Relaxed structures from a DFT study of SiH(NMe2)3 adsorbed on bare CoSi2(111), ending in a Si-Co-Si trilayer

They can include metastable forms and reference structures, such as a clean host or a free molecule. Learned potentials proposed many of the starting structures, and made any amorphous part.

A slab (C6Co27H19N3Si55), relaxed in r2SCAN+rVV10 with the first 27 atoms held:
110
Lattice="11.2586 0 0 -5.6293 9.7502 0 0 0 29" pbc="T T F"
Si 0 0 5
Si 3.753 0 5
Si 7.506 0 5
Si -1.876 3.25 5
Si 1.876 3.25 5
Si 5.629 3.25 5
Si -3.753 6.5 5
Si 0 6.5 5
Si 3.753 6.5 5
Co 0 2.167 5.766
Co 3.753 2.167 5.766
Co 7.506 2.167 5.766
Co -1.876 5.417 5.766
Co 1.876 5.417 5.766
Co 5.629 5.417 5.766
Co -3.753 8.667 5.766
Co 0 8.667 5.766
Co 3.753 8.667 5.766
Si 1.876 1.083 6.532
Si 5.629 1.083 6.532
Si 9.382 1.083 6.532
Si 0 4.333 6.532
Si 3.753 4.333 6.532
Si 7.506 4.333 6.532
Si -1.876 7.583 6.532
Si 1.876 7.583 6.532
Si 5.629 7.583 6.532
Si -0.018 2.168 8.048
Si 3.778 2.168 8.049
Si 7.51 2.174 8.038
Si -1.892 5.412 8.034
Si 1.882 5.431 8.042
Si 5.651 5.412 8.035
Si -3.749 8.644 8.045
Si 0.008 8.66 8.041
Si 3.755 8.66 8.041
Co 1.881 1.079 8.843
Co -0.013 4.341 8.836
Co 3.776 4.34 8.839
Co 7.51 4.328 8.845
Co -1.872 7.567 8.834
Co 5.635 7.567 8.835
Co 5.645 1.081 8.852
Co 9.376 1.081 8.851
Co 1.883 7.588 8.854
Si 1.88 3.259 9.487
Si -1.875 3.246 9.636
Si 5.64 3.246 9.638
Si -3.747 6.488 9.64
Si 0.004 6.504 9.634
Si 3.76 6.504 9.636
Si -1.863 9.738 9.571
Si 5.624 9.738 9.574
Si 1.883 9.747 9.658
Si -0.02 4.347 11.135
Si 3.795 4.349 11.139
Si 7.516 4.315 11.137
Si -1.863 7.565 11.12
Si 1.888 7.592 11.14
Si 5.636 7.566 11.12
Si 1.887 1.075 11.176
Si 5.659 1.079 11.155
Si 9.375 1.078 11.152
Co 1.887 3.269 11.742
Co 0.005 0 11.853
Co -1.851 3.236 11.942
Co 5.623 3.237 11.943
Co -3.744 6.484 11.938
Co -0.003 6.497 11.936
Co 3.774 6.498 11.94
Co -1.863 9.749 11.85
Co 7.515 0.002 11.97
Si 1.883 5.422 12.478
Si -3.746 8.648 12.482
Si 0.061 2.173 12.579
Si 3.709 2.171 12.578
Si 7.514 2.183 12.599
Si -1.879 5.413 12.581
Si 5.647 5.415 12.583
Si 0 8.658 12.559
Si 3.768 8.66 12.563
N 0.34 2.191 14.646
N 3.434 2.181 14.644
H 0.825 4.263 14.743
H 2.977 4.261 14.738
H 1.879 0.057 14.805
H 5.46 1.607 14.775
H 9.567 1.64 14.782
H -0.895 3.885 14.78
H 4.691 3.858 14.786
H 4.321 0.26 14.919
H 10.691 0.28 14.923
C 0.085 3.571 15.144
C 3.704 3.558 15.144
C -0.74 1.317 15.213
C 4.506 1.295 15.208
Si 1.885 1.451 15.246
H 0.086 3.582 16.235
H 3.696 3.57 16.235
H -0.766 1.416 16.3
H 4.535 1.393 16.296
H -3.744 9.066 16.939
N 1.886 1.423 16.954
H 1.891 3.494 17.372
C 1.89 0.143 17.648
C 1.893 2.535 17.886
H 1.007 0.048 18.293
H 2.781 0.046 18.282
H 1.011 2.503 18.54
H 2.781 2.5 18.53

A slab (C6Co27H19N3Si55), relaxed in r2SCAN+rVV10 with the first 27 atoms held:
110
Lattice="11.2586 0 0 -5.6293 9.7502 0 0 0 29" pbc="T T F"
Si 0 0 5
Si 3.753 0 5
Si 7.506 0 5
Si -1.876 3.25 5
Si 1.876 3.25 5
Si 5.629 3.25 5
Si -3.753 6.5 5
Si 0 6.5 5
Si 3.753 6.5 5
Co 0 2.167 5.766
Co 3.753 2.167 5.766
Co 7.506 2.167 5.766
Co -1.876 5.417 5.766
Co 1.876 5.417 5.766
Co 5.629 5.417 5.766
Co -3.753 8.667 5.766
Co 0 8.667 5.766
Co 3.753 8.667 5.766
Si 1.876 1.083 6.532
Si 5.629 1.083 6.532
Si 9.382 1.083 6.532
Si 0 4.333 6.532
Si 3.753 4.333 6.532
Si 7.506 4.333 6.532
Si -1.876 7.583 6.532
Si 1.876 7.583 6.532
Si 5.629 7.583 6.532
Si 0.014 2.149 8.035
Si 3.748 2.159 8.038
Si 7.512 2.168 8.04
Si -1.887 5.404 8.042
Si 1.887 5.394 8.049
Si 5.639 5.412 8.041
Si -3.757 8.681 8.034
Si -0.01 8.681 8.048
Si 3.773 8.674 8.045
Co 1.883 1.081 8.845
Co 9.398 1.085 8.835
Co 0.005 4.31 8.839
Co -1.891 7.59 8.835
Co 1.881 7.581 8.843
Co 5.644 7.586 8.834
Co 5.628 1.088 8.851
Co 3.762 4.321 8.853
Co 7.504 4.325 8.854
Si -0.006 6.493 9.487
Si 0.012 0 9.64
Si 3.756 0 9.637
Si 7.513 0.009 9.575
Si 1.884 3.242 9.637
Si 9.382 3.24 9.636
Si 3.769 6.494 9.572
Si 7.503 6.494 9.634
Si 5.635 3.245 9.658
Si 1.897 1.081 11.137
Si 9.399 1.084 11.12
Si 0.007 4.287 11.14
Si 7.503 4.318 11.14
Si -1.899 7.593 11.135
Si 5.65 7.58 11.12
Si 5.63 1.09 11.152
Si 3.77 4.309 11.155
Si 1.888 7.577 11.176
Co -0.012 6.48 11.741
Co -1.865 3.231 11.939
Co 1.884 3.259 11.941
Co -3.753 6.503 11.936
Co 3.759 6.487 11.852
Co -5.612 9.748 11.937
Co -1.852 9.733 11.942
Co 1.878 9.744 11.856
Co 5.632 3.239 11.971
Si -1.879 5.407 12.477
Si 3.771 8.668 12.486
Si 3.743 2.15 12.599
Si 0.009 2.151 12.582
Si 7.519 2.156 12.564
Si 5.636 5.42 12.56
Si 1.849 5.451 12.577
Si 0.025 8.609 12.58
Si -3.752 8.669 12.581
N 1.698 5.676 14.639
H -0.333 5.038 14.73
N 0.149 8.356 14.65
H 5.251 0.644 14.789
H 0.868 3.751 14.776
H 3.202 4.203 14.774
H -1.412 6.909 14.751
H 2.765 8.079 14.825
H -1.935 8.591 14.77
H 6.989 0.34 14.924
H 3.805 5.861 14.918
C 0.638 4.756 15.136
C -1.179 7.898 15.144
C 2.998 5.187 15.206
C 0.375 9.727 15.217
Si 1.554 7.38 15.252
H 0.623 4.754 16.227
H -1.195 7.902 16.235
H 2.925 5.112 16.294
H 0.28 9.7 16.305
N 1.565 7.377 16.961
H 3.409 8.396 16.976
H -0.245 6.36 17.35
C 2.684 7.978 17.673
C 0.588 6.819 17.878
H 3.197 7.234 18.295
H 2.337 8.786 18.331
H 1.045 6.052 18.517
H 0.183 7.598 18.538

A slab (C6Co27H19N3Si55), relaxed in r2SCAN+rVV10 with the first 27 atoms held:
110
Lattice="11.2586 0 0 -5.6293 9.7502 0 0 0 29" pbc="T T F"
Si 0 0 5
Si 3.753 0 5
Si 7.506 0 5
Si -1.876 3.25 5
Si 1.876 3.25 5
Si 5.629 3.25 5
Si -3.753 6.5 5
Si 0 6.5 5
Si 3.753 6.5 5
Co 0 2.167 5.766
Co 3.753 2.167 5.766
Co 7.506 2.167 5.766
Co -1.876 5.417 5.766
Co 1.876 5.417 5.766
Co 5.629 5.417 5.766
Co -3.753 8.667 5.766
Co 0 8.667 5.766
Co 3.753 8.667 5.766
Si 1.876 1.083 6.532
Si 5.629 1.083 6.532
Si 9.382 1.083 6.532
Si 0 4.333 6.532
Si 3.753 4.333 6.532
Si 7.506 4.333 6.532
Si -1.876 7.583 6.532
Si 1.876 7.583 6.532
Si 5.629 7.583 6.532
Si 3.764 2.169 8.032
Si 7.501 2.169 8.032
Si -1.873 5.413 8.033
Si 1.883 5.414 8.032
Si 5.632 5.405 8.032
Si 0.002 8.665 8.033
Si 0.004 2.192 8.051
Si -3.727 8.651 8.051
Si 3.733 8.651 8.05
Co 1.889 1.085 8.826
Co 5.634 1.081 8.834
Co 9.377 1.086 8.825
Co 3.757 4.33 8.835
Co 7.509 4.331 8.834
Co 5.633 7.571 8.826
Co 0.006 4.367 8.884
Co -1.842 7.561 8.884
Co 1.849 7.564 8.884
Si 5.634 3.247 9.63
Si -1.875 3.253 9.627
Si 1.884 3.251 9.633
Si -3.748 6.493 9.633
Si 3.754 6.493 9.628
Si -5.626 9.748 9.584
Si -1.868 9.747 9.628
Si 1.876 9.748 9.633
Si 0.004 6.497 9.74
Si 1.898 1.087 11.113
Si 5.639 1.101 11.117
Si 9.377 1.087 11.112
Si 3.779 4.316 11.118
Si 7.493 4.319 11.117
Si 5.636 7.563 11.113
Si 0.009 4.359 11.185
Si -1.843 7.563 11.187
Si 1.858 7.564 11.185
Co -1.868 3.245 11.922
Co 1.881 3.244 11.933
Co 5.636 3.246 11.933
Co -3.748 6.499 11.932
Co 3.759 6.498 11.924
Co -5.623 9.746 11.864
Co -1.872 9.745 11.923
Co 1.886 9.746 11.931
Co 0.006 6.496 12.262
Si 0.007 2.129 12.52
Si -3.78 8.679 12.52
Si 3.786 8.684 12.52
Si 3.761 2.166 12.603
Si 7.508 2.167 12.602
Si -1.964 5.361 12.58
Si 1.972 5.361 12.581
Si 5.632 5.41 12.603
Si 0.006 8.77 12.58
H 0.003 6.497 13.892
H -1.155 3.267 15.025
H 0.514 3.835 14.991
H 3.381 7.112 15.024
H -2.56 7.386 14.993
H 2.055 8.275 14.994
H -2.215 9.116 15.023
C -0.382 3.773 15.611
Si 0.004 6.498 15.577
C 2.556 7.528 15.612
C -2.163 8.194 15.611
N -0.824 5.096 16.02
N 1.633 6.483 16.019
N -0.797 7.917 16.019
H 5.57 0.147 16.077
H 8.351 4.745 16.078
H 2.98 4.855 16.074
H -0.152 3.156 16.49
H 2.978 8.034 16.491
H -2.812 8.307 16.489
C -2.09 5.072 16.732
C 2.287 5.398 16.729
C -0.185 9.025 16.731
H 1.555 4.698 17.125
H -2.327 6.056 17.129
H 0.786 8.739 17.129
H -2.027 4.371 17.572
H 2.862 5.803 17.57
H -0.824 9.32 17.571

A slab (C6Co27H19N3Si55), relaxed in r2SCAN+rVV10 with the first 27 atoms held:
110
Lattice="11.2586 0 0 -5.6293 9.7502 0 0 0 29" pbc="T T F"
Si 0 0 5
Si 3.753 0 5
Si 7.506 0 5
Si -1.876 3.25 5
Si 1.876 3.25 5
Si 5.629 3.25 5
Si -3.753 6.5 5
Si 0 6.5 5
Si 3.753 6.5 5
Co 0 2.167 5.766
Co 3.753 2.167 5.766
Co 7.506 2.167 5.766
Co -1.876 5.417 5.766
Co 1.876 5.417 5.766
Co 5.629 5.417 5.766
Co -3.753 8.667 5.766
Co 0 8.667 5.766
Co 3.753 8.667 5.766
Si 1.876 1.083 6.532
Si 5.629 1.083 6.532
Si 9.382 1.083 6.532
Si 0 4.333 6.532
Si 3.753 4.333 6.532
Si 7.506 4.333 6.532
Si -1.876 7.583 6.532
Si 1.876 7.583 6.532
Si 5.629 7.583 6.532
Si 0.005 2.164 8.048
Si 3.768 2.17 8.042
Si 7.496 2.168 8.043
Si -1.883 5.421 8.041
Si 1.891 5.423 8.043
Si 5.632 5.414 8.031
Si 3.756 8.65 8.042
Si -3.747 8.651 8.043
Si 0.004 8.663 8.038
Co 1.888 1.077 8.845
Co 5.632 1.078 8.85
Co 9.38 1.076 8.843
Co 0.004 4.338 8.844
Co 3.769 4.338 8.838
Co 7.496 4.337 8.837
Co 5.634 7.565 8.838
Co -1.87 7.58 8.85
Co 1.881 7.582 8.85
Si 5.633 3.245 9.646
Si 1.888 3.253 9.574
Si 9.377 3.251 9.567
Si -3.747 6.497 9.646
Si 0.006 6.506 9.644
Si 3.757 6.497 9.647
Si -1.864 9.74 9.644
Si 1.872 9.743 9.643
Si 5.634 9.737 9.57
Si 1.903 1.069 11.15
Si 5.633 1.074 11.14
Si 9.377 1.065 11.149
Si 0.008 4.345 11.148
Si 3.778 4.337 11.129
Si 7.497 4.338 11.127
Si -1.863 7.574 11.141
Si 1.886 7.582 11.141
Si 5.638 7.556 11.129
Co -1.875 3.247 11.838
Co 1.889 3.248 11.848
Co -5.621 9.737 11.843
Co 5.632 3.252 11.95
Co 1.881 9.743 11.949
Co 0.008 6.498 11.95
Co 3.769 6.494 11.952
Co 7.508 6.486 11.951
Co -1.865 9.742 11.95
Si 0.004 2.161 12.52
Si 7.504 2.165 12.53
Si 1.887 5.417 12.537
Si -3.746 8.656 12.534
Si 3.754 2.164 12.57
Si -1.871 5.408 12.567
Si 5.634 5.412 12.626
Si 0.006 8.662 12.609
Si 3.761 8.665 12.568
H -0.022 2.155 14.253
H 2.856 3.824 15.144
H 8.33 3.811 15.126
H 5.601 8.561 15.139
H 8.544 2.063 15.268
H 1.235 4.511 15.268
H -4.253 9.622 15.27
C 8.62 3.007 15.813
C 2.009 3.977 15.823
C -5.106 9.219 15.82
Si -0.034 2.152 15.897
N 10.941 0.542 16.323
H 3.307 1.615 16.309
N 1.5 2.714 16.332
N -1.29 3.201 16.321
H -1.25 5.316 16.289
H 3.459 9.27 16.302
H 7.9 2.982 16.64
H 2.341 4.618 16.65
H -4.721 8.613 16.65
C 9.745 0.064 16.993
C 2.511 1.917 17.002
C -1.109 4.479 16.985
H 9.191 0.895 17.425
H 2.067 1.024 17.438
H -0.114 4.546 17.419
H 2.97 2.501 17.808
H -1.843 4.584 17.792
H 4.394 9.13 17.803

A slab (C6Co27H19N3Si55), relaxed in r2SCAN+rVV10 with the first 27 atoms held:
110
Lattice="11.2586 0 0 -5.6293 9.7502 0 0 0 29" pbc="T T F"
Si 0 0 5
Si 3.753 0 5
Si 7.506 0 5
Si -1.876 3.25 5
Si 1.876 3.25 5
Si 5.629 3.25 5
Si -3.753 6.5 5
Si 0 6.5 5
Si 3.753 6.5 5
Co 0 2.167 5.766
Co 3.753 2.167 5.766
Co 7.506 2.167 5.766
Co -1.876 5.417 5.766
Co 1.876 5.417 5.766
Co 5.629 5.417 5.766
Co -3.753 8.667 5.766
Co 0 8.667 5.766
Co 3.753 8.667 5.766
Si 1.876 1.083 6.532
Si 5.629 1.083 6.532
Si 9.382 1.083 6.532
Si 0 4.333 6.532
Si 3.753 4.333 6.532
Si 7.506 4.333 6.532
Si -1.876 7.583 6.532
Si 1.876 7.583 6.532
Si 5.629 7.583 6.532
Si -0.012 2.132 8.043
Si 3.773 2.143 8.045
Si 7.511 2.173 8.027
Si -1.881 5.411 8.032
Si 1.893 5.432 8.048
Si 5.635 5.418 8.033
Si -3.757 8.683 8.031
Si 0 8.685 8.039
Si 3.763 8.674 8.04
Co 1.88 1.075 8.84
Co 0.014 4.314 8.813
Co 3.76 4.322 8.823
Co 7.51 4.342 8.827
Co -1.88 7.598 8.831
Co 5.636 7.595 8.838
Co 5.666 1.069 8.886
Co 9.36 1.06 8.871
Co 1.88 7.62 8.927
Si -0.023 6.484 9.473
Si 3.759 0.007 9.636
Si -1.873 3.243 9.6
Si 1.889 3.232 9.619
Si 5.639 3.249 9.617
Si -3.75 6.509 9.621
Si 3.779 6.492 9.564
Si 0.005 0.002 9.653
Si 7.513 0.02 9.73
Si 1.886 1.057 11.134
Si 0.021 4.3 11.098
Si 3.776 4.314 11.105
Si 7.514 4.391 11.084
Si -1.898 7.592 11.122
Si 5.665 7.583 11.127
Si 5.652 1.087 11.19
Si 9.385 1.077 11.158
Si 1.913 7.691 11.263
Co 0.028 6.508 11.718
Co 3.766 6.507 11.838
Co 1.892 3.22 11.922
Co -1.852 3.262 11.884
Co 5.636 3.266 11.91
Co -3.738 6.52 11.939
Co -1.842 9.736 11.937
Co 5.607 9.74 11.964
Co 7.519 0.055 12.352
Si 1.896 5.383 12.387
Si 7.526 2.346 12.486
Si -1.852 5.423 12.479
Si 5.639 5.42 12.546
Si 0.011 2.17 12.572
Si 3.765 2.165 12.582
Si -3.751 8.685 12.602
Si -0.049 8.569 12.655
Si 3.828 8.582 12.71
H 8.038 0.953 13.482
Si 1.747 9.283 14.483
H 0.949 6.216 14.625
N 0.22 8.212 14.656
N 3.406 8.457 14.74
H 6.524 2.311 14.835
H 3.002 6.375 14.784
H 4.691 0.213 15.03
H 9.891 0.641 15.019
H -0.738 6.385 15.082
C 0.252 6.833 15.185
H -1.807 8.437 15.151
H 5.376 9.035 15.192
H 4.63 6.83 15.252
C 3.578 7.114 15.333
C -0.861 8.935 15.378
C 4.364 9.38 15.411
N 7.25 0.596 15.831
C 6.732 1.949 15.843
H 0.534 6.853 16.243
H 7.445 2.64 16.31
H 5.788 2.001 16.406
H 3.288 7.122 16.388
H -0.675 8.911 16.453
H 4.192 9.385 16.488
C 7.38 0.068 17.175
H 2.039 8.764 17.166
H 6.434 0.149 17.73
H 8.138 0.619 17.747

A slab (C6Co27H19N3Si55), relaxed in r2SCAN+rVV10 with the first 27 atoms held:
110
Lattice="11.2586 0 0 -5.6293 9.7502 0 0 0 29" pbc="T T F"
Si 0 0 5
Si 3.753 0 5
Si 7.506 0 5
Si -1.876 3.25 5
Si 1.876 3.25 5
Si 5.629 3.25 5
Si -3.753 6.5 5
Si 0 6.5 5
Si 3.753 6.5 5
Co 0 2.167 5.766
Co 3.753 2.167 5.766
Co 7.506 2.167 5.766
Co -1.876 5.417 5.766
Co 1.876 5.417 5.766
Co 5.629 5.417 5.766
Co -3.753 8.667 5.766
Co 0 8.667 5.766
Co 3.753 8.667 5.766
Si 1.876 1.083 6.532
Si 5.629 1.083 6.532
Si 9.382 1.083 6.532
Si 0 4.333 6.532
Si 3.753 4.333 6.532
Si 7.506 4.333 6.532
Si -1.876 7.583 6.532
Si 1.876 7.583 6.532
Si 5.629 7.583 6.532
Si -0.003 2.166 8.039
Si 3.767 2.175 8.044
Si 7.502 2.159 8.028
Si -1.865 5.418 8.036
Si 1.874 5.421 8.036
Si 5.624 5.408 8.045
Si -3.761 8.661 8.046
Si 0.024 8.662 8.037
Si 3.739 8.671 8.043
Co 1.884 1.081 8.834
Co 5.646 1.073 8.841
Co 9.37 1.084 8.848
Co 0 4.328 8.838
Co 7.509 4.327 8.827
Co -1.865 7.589 8.827
Co 3.754 4.348 8.854
Co 1.896 7.578 8.865
Co 5.604 7.572 8.878
Si -3.746 6.492 9.548
Si 3.765 0.003 9.622
Si 11.252 0.007 9.572
Si -1.872 3.247 9.634
Si 5.633 3.247 9.607
Si 1.881 3.251 9.626
Si 0.012 6.498 9.625
Si 3.746 6.492 9.704
Si 1.885 9.739 9.666
Si 1.892 1.086 11.119
Si 5.655 1.082 11.122
Si 9.38 1.099 11.134
Si -0.016 4.316 11.116
Si 3.761 4.328 11.145
Si 7.529 4.341 11.106
Si -1.851 7.583 11.109
Si 5.584 7.549 11.202
Si 1.896 7.598 11.164
Co -3.75 6.501 11.82
Co 3.785 0.01 11.926
Co 1.88 3.24 11.924
Co 9.372 3.244 11.948
Co 5.646 3.259 11.895
Co 0.012 6.499 11.918
Co 5.62 9.743 11.853
Co 1.903 9.74 12.027
Co 3.724 6.465 12.142
Si 3.759 2.169 12.547
Si -1.864 5.426 12.546
Si 1.823 5.367 12.516
Si -3.724 8.68 12.453
Si 0.009 2.166 12.557
Si 7.496 2.208 12.563
Si 5.692 5.397 12.633
Si -0.026 8.638 12.562
Si 3.792 8.686 12.682
H 7.47 0.711 13.421
Si 3.891 6.499 14.336
N 5.569 5.639 14.622
H 7.014 7.192 14.719
N 3.968 8.388 14.658
H 1.169 5.382 14.828
H 6.015 8.936 14.762
H 4.499 3.818 14.906
H 1.852 8.319 14.914
H 6.258 3.688 15.005
H 7.602 5.598 15.15
C 6.752 6.278 15.242
H 8.241 0.119 15.294
H 10.519 0.416 15.3
C 5.399 4.308 15.268
C 5.092 9.092 15.312
C 2.725 8.787 15.368
N 3.007 5.937 15.713
C 1.634 5.484 15.809
H 1.582 4.507 16.307
H 6.565 6.481 16.3
H 5.198 8.754 16.347
H 5.344 4.428 16.351
H 1.027 6.198 16.386
H 2.792 8.499 16.418
C 3.567 6.109 17.041
H 4.573 6.53 17.005
H 3.619 5.152 17.577
H 2.946 6.782 17.649

A slab (C6Co27H19N3Si55), relaxed in rev-vdW-DF2 with the first 27 atoms held:
110
Lattice="11.3464 0 0 -5.6732 9.8263 0 0 0 29.2262" pbc="T T F"
Si 0 0 5.039
Si 3.782 0 5.039
Si 7.564 0 5.039
Si -1.891 3.275 5.039
Si 1.891 3.275 5.039
Si 5.673 3.275 5.039
Si -3.782 6.551 5.039
Si 0 6.551 5.039
Si 3.782 6.551 5.039
Co 0 2.184 5.811
Co 3.782 2.184 5.811
Co 7.565 2.184 5.811
Co -1.891 5.459 5.811
Co 1.891 5.459 5.811
Co 5.673 5.459 5.811
Co -3.782 8.735 5.811
Co 0 8.735 5.811
Co 3.782 8.735 5.811
Si 1.891 1.091 6.583
Si 5.673 1.091 6.583
Si 9.455 1.091 6.583
Si 0 4.367 6.583
Si 3.782 4.367 6.583
Si 7.564 4.367 6.583
Si -1.891 7.642 6.583
Si 1.891 7.642 6.583
Si 5.673 7.642 6.583
Si -0.021 2.185 8.114
Si 3.809 2.185 8.115
Si 7.568 2.192 8.098
Si -1.91 5.455 8.096
Si 1.895 5.474 8.106
Si 5.697 5.455 8.096
Si -3.779 8.711 8.108
Si 0.007 8.728 8.104
Si 3.783 8.728 8.103
Co 1.895 1.087 8.911
Co 5.691 1.09 8.921
Co 9.446 1.09 8.92
Co -0.017 4.377 8.907
Co 3.807 4.376 8.91
Co 7.568 4.361 8.921
Co -1.888 7.627 8.905
Co 1.896 7.647 8.928
Co 5.679 7.626 8.906
Si 1.894 3.285 9.567
Si 5.683 3.27 9.727
Si 9.455 3.271 9.726
Si 7.569 6.539 9.727
Si 0.002 6.557 9.72
Si 3.79 6.557 9.722
Si -1.876 9.815 9.662
Si 1.896 9.822 9.745
Si 5.667 9.814 9.663
Si 5.703 1.084 11.24
Si 9.444 1.083 11.238
Si 7.573 4.345 11.235
Si -0.022 4.384 11.226
Si 3.823 4.385 11.229
Si -1.88 7.63 11.213
Si 5.68 7.631 11.212
Si 1.901 7.654 11.236
Si 1.9 1.081 11.259
Co 1.899 3.294 11.841
Co 0.002 0.005 11.96
Co 3.795 0.005 11.96
Co 7.572 6.534 12.04
Co -0.007 6.552 12.038
Co 3.804 6.553 12.041
Co 7.572 0.001 12.075
Co -1.863 3.258 12.051
Co 5.661 3.258 12.053
Si 1.896 5.469 12.607
Si -3.777 8.718 12.623
Si 0.062 2.189 12.701
Si 3.731 2.188 12.701
Si 7.57 2.197 12.738
Si -1.895 5.456 12.715
Si 5.688 5.456 12.717
Si -0.006 8.731 12.706
Si 3.798 8.732 12.708
N 0.351 2.232 14.835
N 3.443 2.229 14.834
H 1.895 0.08 14.882
H 5.492 1.705 14.942
H 9.647 1.712 14.943
H -0.883 3.941 14.926
H 4.68 3.936 14.929
H 0.851 4.31 14.87
H 2.948 4.308 14.87
H 4.38 0.32 15.086
H 10.756 0.325 15.086
C 0.105 3.626 15.296
C 3.691 3.623 15.297
C -0.749 1.371 15.384
C 4.541 1.366 15.383
Si 1.896 1.456 15.406
H 0.111 3.679 16.396
H 3.684 3.675 16.396
H -0.79 1.457 16.482
H 4.582 1.452 16.481
H -3.777 9.042 16.994
N 1.897 1.327 17.121
H 1.897 3.389 17.611
C 1.896 0.012 17.75
C 1.896 2.405 18.096
H -4.671 9.706 18.389
H -2.883 9.705 18.389
H 1.004 2.35 18.75
H 2.788 2.35 18.75

A slab (C6Co27H19N3Si55), relaxed in vdW-DF2 with the first 27 atoms held:
110
Lattice="11.6053 0 0 -5.8027 10.0505 0 0 0 29.8932" pbc="T T F"
Si 0 0 5.154
Si 3.869 0 5.154
Si 7.737 0 5.154
Si -1.934 3.35 5.154
Si 1.934 3.35 5.154
Si 5.802 3.35 5.154
Si -3.869 6.7 5.154
Si 0 6.7 5.154
Si 3.869 6.7 5.154
Co 0 2.234 5.944
Co 3.869 2.234 5.944
Co 7.737 2.234 5.944
Co -1.934 5.584 5.944
Co 1.934 5.584 5.944
Co 5.802 5.584 5.944
Co -3.869 8.934 5.944
Co 0 8.934 5.944
Co 3.869 8.934 5.944
Si 1.934 1.116 6.733
Si 5.802 1.116 6.733
Si 9.671 1.116 6.733
Si 0 4.466 6.733
Si 3.869 4.466 6.733
Si 7.737 4.466 6.733
Si -1.934 7.817 6.733
Si 1.934 7.817 6.733
Si 5.802 7.817 6.733
Si -0.003 2.234 8.287
Si 3.882 2.233 8.291
Si 7.744 2.233 8.277
Si -1.943 5.58 8.277
Si 1.938 5.583 8.285
Si 5.819 5.58 8.278
Si -3.863 8.922 8.283
Si 0.005 8.929 8.283
Si 3.874 8.931 8.283
Co 1.94 1.112 9.114
Co 5.815 1.115 9.124
Co 9.672 1.115 9.126
Co -0.009 4.471 9.117
Co 3.884 4.47 9.12
Co 7.74 4.458 9.134
Co -1.932 7.809 9.123
Co 1.939 7.816 9.132
Co 5.81 7.808 9.122
Si 1.937 3.352 9.908
Si -1.926 10.047 9.942
Si 5.805 10.044 9.947
Si -1.931 3.346 9.98
Si 5.806 3.344 9.98
Si -3.863 6.692 9.973
Si 0.002 6.701 9.969
Si 3.876 6.701 9.968
Si 1.941 10.048 9.978
Si 1.944 1.109 11.499
Si 5.825 1.106 11.5
Si 9.677 1.107 11.499
Si 7.743 4.447 11.51
Si -0.003 4.472 11.492
Si 3.89 4.474 11.497
Si -1.926 7.809 11.497
Si 1.947 7.815 11.508
Si 5.818 7.806 11.496
Co 1.944 3.357 12.249
Co 3.88 0.003 12.295
Co -1.921 3.34 12.345
Co 5.796 3.332 12.348
Co -3.857 6.684 12.33
Co 0.002 6.698 12.327
Co 3.886 6.702 12.327
Co -5.793 10.041 12.299
Co 1.947 10.046 12.34
Si 0.026 2.223 13.011
Si 1.942 5.586 13.016
Si -3.862 8.928 13.022
Si 0.001 8.933 13.047
Si 3.835 2.234 13.06
Si 7.741 2.232 13.07
Si -1.927 5.579 13.065
Si 5.806 5.577 13.057
Si 3.879 8.935 13.063
H 5.695 1.75 15.603
H 2.12 0.159 15.782
H 4.917 3.942 15.8
H -0.447 4.049 15.761
H 4.643 0.358 15.891
H 10.237 1.912 15.945
N 3.653 2.251 15.909
H 1.281 4.344 15.85
H 3.207 4.337 15.907
C 4.843 1.389 16.186
N 0.694 2.331 16.197
C 3.972 3.657 16.271
C 0.467 3.785 16.303
H 11.216 0.505 16.378
Si 2.167 1.441 16.506
C -0.531 1.572 16.563
H 5.119 1.408 17.25
H 0.344 4.118 17.345
H 4.082 3.788 17.358
H -0.8 1.708 17.62
H -2.924 9.054 17.798
N 2.269 0.988 18.186
C -2.988 9.751 18.635
H 1.673 2.888 18.902
H -1.983 9.855 19.071
C 2.104 1.958 19.277
H -3.636 9.304 19.401
H 3.062 2.201 19.762
H 1.433 1.564 20.052
